Relaxed structures: amorphous Si75Al19B6 oxynitride with 22% N

A learned potential made each cell by melting and quenching, and DFT then relaxed it at 0 K.

A cell of the glass, with its volume free (Al7B2N13O48Si27), relaxed in r2SCAN+rVV10:
97
Lattice="11.0388 0 0 0 11.0388 0 0 0 11.0388" pbc="T T T"
O 1.395 1.241 0.139
O 3.625 3.865 0.144
O 2.146 6.066 0.065
Si 8.821 6.743 0.275
B 4.226 0.215 0.422
O 8.921 8.294 0.545
O 7.525 5.924 0.702
O 0.65 9.679 0.719
N 5.094 1.086 0.792
Si 6.371 2.144 0.839
O 10.232 6.119 1.07
Al 10.145 9.192 1.441
Si 0.712 1.807 1.491
O 10.151 1.947 1.453
O 7.622 1.625 1.707
O 5.852 3.512 1.65
O 1.298 3.263 1.831
Al 4.114 3.996 1.762
Al 6.485 5.214 1.824
O 4.818 5.746 2.008
O 9.236 10.542 1.955
Si 9.04 1.033 2.225
O 1.134 0.663 2.55
O 10.578 8.056 2.744
Si 10.432 6.489 2.909
O 0.638 5.502 3.125
Si 1.492 4.123 3.2
N 3.141 4.417 3.259
O 3.11 7.25 3.325
O 7.029 5.301 3.411
Si 3.968 5.893 3.441
O 2.727 9.781 3.665
O 9.286 1.236 3.843
Si 1.762 0.036 3.867
N 9.329 6.142 4.319
O 0.853 3.207 4.387
Si 2.696 8.347 4.412
O 2.655 1.228 4.49
Si 8.072 4.946 4.511
O 8.214 3.357 4.582
O 4.865 5.996 4.747
O 0.518 10.578 4.808
O 1.189 8.033 4.916
Si 8.943 2.032 5.173
O 9.741 8.692 5.49
Si 8.921 7.323 5.612
O 7.33 7.69 5.619
Si 0.234 9.172 5.557
Al 5.97 6.649 5.829
O 3.627 8.227 5.771
Si 0.703 3.055 5.985
Si 2.847 1.249 6.104
O 10.087 2.984 6.139
O 7.271 5.219 6.061
O 5.982 10.875 6.413
N 8.532 1.172 6.545
O 4.132 2.119 6.631
O 1.227 4.41 6.623
O 3.431 10.88 6.593
N 1.355 1.715 6.787
O 0.641 9.306 7.098
N 9.308 6.467 7.156
Si 7.267 0.33 7.319
Si 4.842 0.723 7.259
O 2.13 6.594 7.27
Si 3.35 7.626 7.257
O 4.815 6.694 7.377
Si 8.028 5.405 7.58
Al 9.273 2.428 7.708
N 6.339 1.617 8.007
Si 1.552 5.218 7.97
O 8.105 3.807 8.174
Al 0.72 1.034 8.369
N 7.632 10.144 8.443
O 5.486 4.162 8.513
O 6.931 6.208 8.465
Si 10.247 6.685 8.613
N 2.992 8.669 8.558
Si 1.197 9.031 8.599
Si 5.393 5.765 8.684
O 4.411 0.171 8.775
O 10.39 1.915 8.844
Si 6.542 2.978 8.855
O 2.785 4.634 8.85
N 0.224 5.35 8.98
B 6.623 9.588 9.033
N 1.222 10.593 9.248
N 0.208 7.876 9.35
Si 3.994 9.793 9.402
O 5.526 9.052 9.547
O 9.089 6.388 9.756
O 4.559 6.109 9.997
Si 3.224 5.151 10.339
O 6.859 2.804 10.437
Al 0.549 6.367 10.592
Si 1.573 10.661 10.898
N 3.337 10.305 10.966

A cell of the glass, with its volume free (Al7B3N14O48Si27), relaxed in r2SCAN+rVV10:
99
Lattice="10.7352 0 0 0 10.7352 0 0 0 10.7352" pbc="T T T"
Si 0.43 5.412 0.1
Si 4.116 7.501 0.117
O 5.689 7.593 0.095
O 1.883 2.534 0.19
N 3.695 9.122 0.344
Si 4.845 10.484 0.293
Si 0.998 1.349 0.67
O 9.842 9.554 0.677
O 1.845 0.026 0.912
O 1.67 4.904 0.98
N 9.926 6.114 0.989
O 7.065 5.54 1.114
O 3.715 6.423 1.203
O 4.07 3.741 1.33
O 8.043 0.714 1.369
Al 8.641 4.972 1.429
Al 10.361 7.8 1.528
Si 2.435 9.4 1.483
Si 3.128 4.973 1.683
Al 9.566 0.14 1.848
N 1.394 8.121 1.764
O 5.447 10.629 1.804
O 0.156 1.333 2.132
O 8.701 3.413 2.099
Si 6.874 0.304 2.402
B 1.895 8.105 3.133
O 7.412 9.632 3.121
N 2.781 9.359 3.213
O 2.956 5.067 3.276
N 9.756 7.911 3.299
N 6.819 1.744 3.393
Si 8.171 2.766 3.456
O 9.718 10.48 3.624
O 4.164 1.089 3.753
O 0.276 4.733 3.87
Si 8.724 9.109 3.927
Al 0.166 1.095 3.987
N 1.404 7.098 4.078
B 10.692 7.288 4.234
O 9.615 2.301 4.304
Si 1.732 5.354 4.277
Si 3.107 10.651 4.285
Si 5.451 1.83 4.476
O 8.034 4.061 4.508
N 1.71 0.844 4.885
Al 9.829 4.042 4.913
N 5.167 3.419 5.058
O 6.7 6.211 5.263
O 10.273 6.946 5.536
N 8.316 8.695 5.535
O 6.006 0.744 5.587
Al 6.624 4.488 5.612
O 5.668 8.673 5.559
N 2.261 4.371 5.666
Si 6.897 7.671 5.898
N 3.66 10.349 5.921
Si 3.827 3.725 6.075
Si 5.333 10.136 6.213
Si 2.584 0.889 6.411
Si 9.752 8.242 6.359
O 0.168 9.395 6.443
O 10.387 4.297 6.483
O 3.389 2.269 6.746
Si 1.153 4.237 7.019
O 7.223 3.694 7.057
O 4.493 4.866 7.161
O 7.058 7.319 7.494
O 1.815 0.263 7.705
O 6.044 10.038 7.671
O 1.665 5.542 7.85
Si 1.116 9.544 7.773
O 9.524 7.88 7.896
O 2.059 8.22 7.931
O 1.132 2.931 8.048
O 9.325 2.31 8.108
Si 7.768 2.835 8.277
O 8.992 5.512 8.415
Si 8.323 6.968 8.425
O 6.825 1.587 8.669
Si 1.995 6.818 8.715
Si 4.513 5.088 8.773
Si 6.889 10.72 8.868
Si 10.625 2.596 9.094
O 0.275 9.522 9.138
O 8.469 10.299 9.069
B 9.108 4.539 9.346
O 3.614 6.62 9.299
O 3.794 3.851 9.401
O 5.937 5.494 9.387
O 7.989 3.771 9.632
N 10.384 4.136 9.919
Si 9.864 10.342 9.884
O 1.025 6.727 9.978
O 7.937 7.211 9.956
N 10.528 1.191 10.179
O 6.152 10.146 10.161
O 4.227 1.131 10.553
Si 6.678 6.375 10.559
Al 3.61 2.734 10.721

A cell of the glass, with its volume free (Al7BN14O49Si29), relaxed in r2SCAN+rVV10:
100
Lattice="11.1327 0 0 0 11.1327 0 0 0 11.1327" pbc="T T T"
Si 7.675 3.845 0.013
Si 4.035 7.215 0.014
O 2.533 6.361 0.242
Si 10.31 7 0.153
Si 10.43 9.394 0.225
N 2.615 0.126 0.276
O 6.177 4.449 0.339
Si 3.822 10.149 0.444
O 6.938 10.781 0.498
O 0.909 2.27 0.58
N 3.229 8.576 0.686
N 0.37 8.12 0.796
N 5.247 6.654 0.989
Si 2.168 1.419 1.062
B 5.999 5.468 1.233
Si 1.917 7.701 1.292
O 8.5 3.737 1.38
O 9.172 6.742 1.423
O 9.483 9.706 1.492
O 4.75 10.399 1.777
Si 6.344 10.369 1.968
Al 8.754 8.323 2.241
O 2.851 2.149 2.272
Al 8.472 5.178 2.31
N 6.646 5.514 2.624
Al 5.624 7.177 2.73
N 6.845 8.784 2.689
O 2.037 7.353 2.874
O 6.686 0.335 3.134
O 9.536 5.077 3.59
Si 3.313 2.305 3.814
O 4.501 3.357 3.841
N 4.419 6.363 3.872
Al 5.424 4.815 3.953
O 1.939 5.046 4.017
O 8.96 8.18 3.977
Si 2.762 6.477 4.094
O 3.76 0.825 4.307
Si 7.533 8.751 4.384
Si 7.002 0.544 4.702
O 7.96 1.908 4.699
O 1.989 2.581 4.716
Si 9.97 5.25 5.081
Si 1.421 4.02 5.182
O 10.888 6.548 5.294
O 6.524 7.841 5.346
O 4.66 9.807 5.288
O 10.951 3.986 5.436
N 7.264 10.139 5.4
O 6.281 4.074 5.599
Si 3.612 11.016 5.584
N 2.337 7.045 5.747
O 11.126 9.083 5.68
O 6.031 1.344 5.91
Si 7.157 2.655 5.911
O 2.19 10.261 5.916
O 8.612 5.492 5.959
Si 0.727 7.582 5.992
Si 5.904 9.18 6.103
O 2.146 4.436 6.567
O 4.44 5.611 6.89
Si 2.814 5.863 6.992
N 3.671 0.508 7.225
Si 5.584 4.518 7.165
O 7.909 2.694 7.289
Si 10.859 9.259 7.269
Si 8.324 5.753 7.534
Si 2.397 10.54 7.53
O 0.409 7.823 7.63
O 5.434 8.922 7.62
O 5.106 3.118 7.743
Al 5.212 1.364 7.759
O 6.841 5.201 7.893
O 9.446 9.519 7.937
O 0.661 10.554 7.944
O 8.269 7.282 8.059
O 9.653 5.054 8.15
O 2.886 9.285 8.422
O 2.336 6.206 8.468
O 9.554 0.897 8.713
N 6.491 0.641 8.83
Al 7.999 1.704 8.769
Si 4.413 8.909 8.912
Si 8.626 8.54 9
Si 10.968 0.399 9.156
O 1.009 1.499 9.205
O 7.346 9.321 9.527
O 4.418 7.419 9.581
Si 9.901 4.778 9.717
O 10.446 3.273 9.892
O 1.962 3.887 9.926
Al 1.685 5.596 9.942
Si 6.441 10.594 10.032
O 7.714 2.601 10.202
Si 0.834 2.806 10.164
N 4.837 9.985 10.166
N 9.618 8.245 10.331
O 8.448 5.097 10.363
N 11.047 5.764 10.467
O 10.956 10.65 10.511

A cell of the glass, with its volume free (Al7B3N14O50Si28), relaxed in r2SCAN+rVV10:
102
Lattice="11.0667 0 0 0 11.0667 0 0 0 11.0667" pbc="T T T"
O 8.221 9.853 0.009
Al 7.247 0.15 0.433
O 5.753 10.165 0.451
Si 4.352 10.998 0.847
N 4.986 4.016 0.883
Si 5.791 2.505 0.997
O 4.936 7.676 1.006
O 0.737 10.623 1.071
O 0.846 4.972 1.23
Si 10.893 6.334 1.386
O 4.87 1.305 1.511
O 3.39 10.275 1.862
N 9.454 5.66 2.083
O 7.744 0.361 2.171
O 9.489 2.771 2.243
O 0.299 7.579 2.254
Si 5.584 4.538 2.389
Si 5.453 7.411 2.447
Al 1.779 10.713 2.427
O 6.524 3.083 2.486
N 6.497 5.997 2.538
Al 8.018 2.029 2.717
Si 9.783 4.181 2.938
O 9.585 9.332 3.036
Al 7.977 9.866 3.05
O 6.268 8.719 3.105
O 1.795 1.244 3.181
Si 8.104 5.972 3.156
O 4.434 4.626 3.529
O 4.193 7.217 3.455
Si 11.009 8.642 3.492
O 1.162 9.656 3.634
O 0.083 4.233 3.772
O 4.29 1.847 3.961
N 8.411 4.508 4.011
O 8.27 7.258 4.127
Si 2.651 1.889 4.317
Si 3.785 5.912 4.319
O 2.185 5.771 4.432
O 8.041 2.002 4.581
N 7.155 10.345 4.593
Si 5.897 9.216 4.736
Si 1.204 4.564 4.864
O 2.156 3.265 4.978
N 10.828 7.874 5.025
Si 4.704 0.757 5.091
N 4.491 10.12 5.089
Si 8.039 3.573 5.35
Si 9.231 7.571 5.425
Si 7.515 0.622 5.485
O 5.905 7.909 5.676
N 2.978 0.927 5.785
O 4.42 6.034 5.795
N 6.019 1.163 6.054
O 6.598 3.732 6.073
O 0.466 4.885 6.278
O 8.577 8.77 6.286
O 2.293 8.964 6.346
Si 3.206 10.236 6.29
O 8.813 0.407 6.38
O 9.121 6.24 6.36
B 5.387 6.822 6.365
O 9.223 3.661 6.477
Al 0.639 8.497 6.588
Si 10.032 5.03 6.847
Si 6.007 2.535 7.082
O 10.798 9.898 7.127
Si 9.219 10.054 7.073
Si 3.194 1.534 7.438
O 4.421 2.633 7.464
O 5.858 6.496 7.577
O 0.472 7.342 7.934
N 3.519 10.954 7.85
O 1.947 2.287 8.125
O 7.085 2.202 8.186
O 10.082 5.317 8.519
O 8.406 10.11 8.477
Si 5.796 6.092 9.148
Si 10.652 6.961 9.19
B 10.259 4.11 9.441
Si 3.332 10.225 9.378
N 6.123 4.423 9.516
O 4.253 8.94 9.535
Al 7.422 3.077 9.644
O 9.6 8.107 9.584
Si 1.779 2.776 9.695
O 9.168 3.449 9.695
O 1.767 9.98 9.725
O 4.226 5.916 9.786
Si 9.191 9.667 9.818
N 0.582 3.997 9.914
O 6.534 7.311 9.908
O 10.398 10.724 9.956
O 3.238 3.408 10.101
Si 4.546 4.396 10.314
O 3.782 0.323 10.45
O 1.265 1.459 10.453
Si 0.788 10.967 10.598
N 0.016 6.338 10.703
Al 5.482 8.479 10.654
B 0.638 5.04 10.917
N 6.994 1.934 11.064

A cell of the glass, with its volume free (Al7B2N13O48Si27), relaxed in r2SCAN+rVV10:
97
Lattice="10.883 0 0 0 10.883 0 0 0 10.883" pbc="T T T"
O 0.379 1.261 0.135
N 9.202 3.28 0.081
N 1.347 3.654 0.102
O 7.772 5.891 0.093
Si 3.872 10.555 0.06
Si 9.08 5.033 0.433
O 7.196 9.823 0.435
Si 1.771 1.996 0.531
O 3.618 4.907 0.573
Al 1.409 8.556 0.596
Si 1.998 5.224 0.659
O 2.822 9.539 0.654
O 5.011 0.151 1.134
O 5.911 3.698 1.053
N 7.488 1.464 1.265
Si 6.594 10.842 1.483
O 9.753 5.455 1.848
O 1.94 1.648 2.074
Si 6.746 2.764 2.107
O 1.541 5.329 2.221
O 0.903 8.781 2.247
Si 0.097 5.489 2.931
O 7.557 3.867 3.02
O 6.785 10.234 2.997
B 2.849 1.632 3.094
O 5.759 2.019 3.164
O 3.309 2.888 3.469
O 3.271 0.487 3.646
O 8.564 8.372 3.721
Si 1.115 8.393 3.758
N 0.143 6.903 3.861
O 10.715 4.352 4.034
Si 4.782 2.924 4.116
O 5.47 4.39 4.102
B 6.864 4.486 4.072
Si 7.792 9.77 4.151
O 2.524 8.759 4.438
O 8.859 0.086 4.459
Si 9.763 7.752 4.584
O 10.847 9.013 4.917
Al 3.22 10.269 4.961
O 7.497 5.089 5.087
O 9.522 2.548 5.226
Si 10.417 3.85 5.517
Si 9.522 0.999 5.622
O 4.755 2.37 5.618
O 7.148 9.306 5.557
O 5.1 10.661 5.916
O 0.124 0.559 6.035
O 9.533 7.423 6.178
O 0.962 3.623 6.273
N 2.765 0.564 6.365
Si 4.318 1.122 6.531
O 9.556 4.76 6.612
Al 7.598 4.764 6.792
Al 10.832 8.611 6.807
Si 6.139 9.604 6.791
O 8.581 0.947 6.939
Si 1.327 0.106 7.066
O 1.432 9.386 7.079
O 5.123 8.446 7.191
O 6.58 3.498 7.387
Al 9.533 6.268 7.633
Si 1.303 3.756 7.846
O 9.721 9.608 7.938
N 4.826 1.445 8.106
N 7.829 5.965 8.143
O 2.563 2.84 8.223
N 7.035 10.08 8.191
Si 8.53 10.835 8.195
O 1.628 5.26 8.316
N 0.031 7.351 8.367
Si 6.007 2.599 8.542
O 0.875 0.585 8.559
O 10.871 3.201 8.645
O 2.943 7.5 8.655
Al 4.461 8.289 8.791
Si 3.598 2.036 9.138
Si 1.596 6.735 9.059
Si 10.068 8.547 9.323
O 7.113 2.143 9.575
Si 6.985 6.272 9.554
O 6.05 7.669 9.62
N 9.163 0.608 9.679
O 4.732 3.185 9.663
O 4.551 9.826 9.658
O 5.687 5.302 9.764
O 8.592 8.161 9.756
Al 7.062 9.113 9.788
Si 10.864 0.184 9.885
O 10.221 5.285 10.136
Si 10.695 3.685 10.177
N 0.197 9.426 10.316
N 3.059 1.23 10.5
Si 8.313 1.827 10.649
Si 4.98 4.37 10.835
N 1.581 6.712 10.787

A cell of the glass, with its volume free (Al7B3N14O48Si27), relaxed in r2SCAN+rVV10:
99
Lattice="10.6668 0 0 0 10.6668 0 0 0 10.6668" pbc="T T T"
O 8.017 9.121 0.019
O 8.575 4.312 0.093
O 3.981 6.95 0.13
Si 2.417 6.664 0.225
Al 8.088 2.591 0.256
Si 5.28 1.162 0.459
N 8.838 0.974 0.7
O 6.322 2.556 0.856
N 10.08 7.623 0.865
O 1.596 2.022 1.063
Si 3.22 2.154 1.105
O 5.464 8.514 1.09
B 4.622 7.492 1.246
Si 8.593 8.302 1.339
O 3.819 3.659 1.502
O 6.062 5.136 1.506
O 1.751 6.434 1.648
Si 5.411 3.698 1.782
O 7.751 7.036 1.765
N 4.338 1.003 1.879
Si 0.317 6.974 2.17
Si 9.067 0.393 2.382
O 4.246 6.943 2.431
O 8.629 9.483 2.445
Si 0.757 2.01 2.484
O 2.444 9.691 2.496
Si 7.105 5.814 2.556
O 10.209 3.101 2.664
N 0.097 0.439 2.82
O 10.297 5.739 2.871
O 8.054 4.593 3.042
Al 3.889 10.428 3.147
O 0.346 8.226 3.164
O 5.683 3.359 3.314
Si 1.054 9.677 3.298
O 2.003 2.579 3.364
O 8.166 1.186 3.508
Si 9.618 4.421 3.479
O 6.396 6.506 3.84
Si 4.885 7.151 3.894
N 4.823 8.888 4.136
O 3.283 0.591 4.608
Si 2.218 3.374 4.738
O 1.594 4.89 4.717
Si 5.383 2.969 4.833
O 1.332 9.59 4.906
O 6.004 1.477 5.011
O 4.099 6.33 5.011
Si 7.666 1.209 5.096
O 3.807 3.313 5.125
N 9.632 4.486 5.175
B 4.403 9.079 5.373
O 8.144 10.426 5.715
Si 2.425 10.451 5.703
O 1.182 2.675 5.769
O 6.124 4.172 5.758
Si 0.415 5.146 5.873
Al 8.028 4.158 6.077
N 8.156 2.357 6.205
O 10.448 6.642 6.239
Al 4.739 5.38 6.321
N 3.735 9.497 6.471
O 1.557 0.461 6.853
O 5.754 6.545 7.087
Si 1.106 1.97 7.242
O 8.564 8.23 7.19
O 6.304 9.57 7.181
Si 7.924 9.724 7.176
N 1.287 4.915 7.374
O 3.727 4.642 7.513
Si 9.455 6.919 7.503
B 2.539 4.055 7.72
Si 4.871 10.035 7.674
Al 8.718 1.765 7.801
N 8.293 5.532 7.828
O 4.617 0.948 7.867
O 10.392 2.082 7.987
O 2.405 7.578 7.998
N 2.387 2.656 8.126
Si 1.418 6.333 8.336
Si 6.616 6.334 8.379
N 8.383 0.075 8.466
Si 3.338 1.407 8.839
N 10.559 7.13 8.778
O 7.921 2.796 9.047
Al 2.792 8.952 9.032
O 4.588 9.125 9.029
O 2.52 0.004 9.112
Si 7.938 4.457 9.272
O 6.385 4.971 9.277
O 6.757 7.591 9.309
O 1.926 5.648 9.769
O 10.368 9.745 9.929
Si 0.083 8.189 10.1
Si 8.883 10.448 10.068
Al 6.101 8.968 10.188
N 4.021 1.94 10.264
O 6.157 0.091 10.382
O 1.765 8.199 10.396
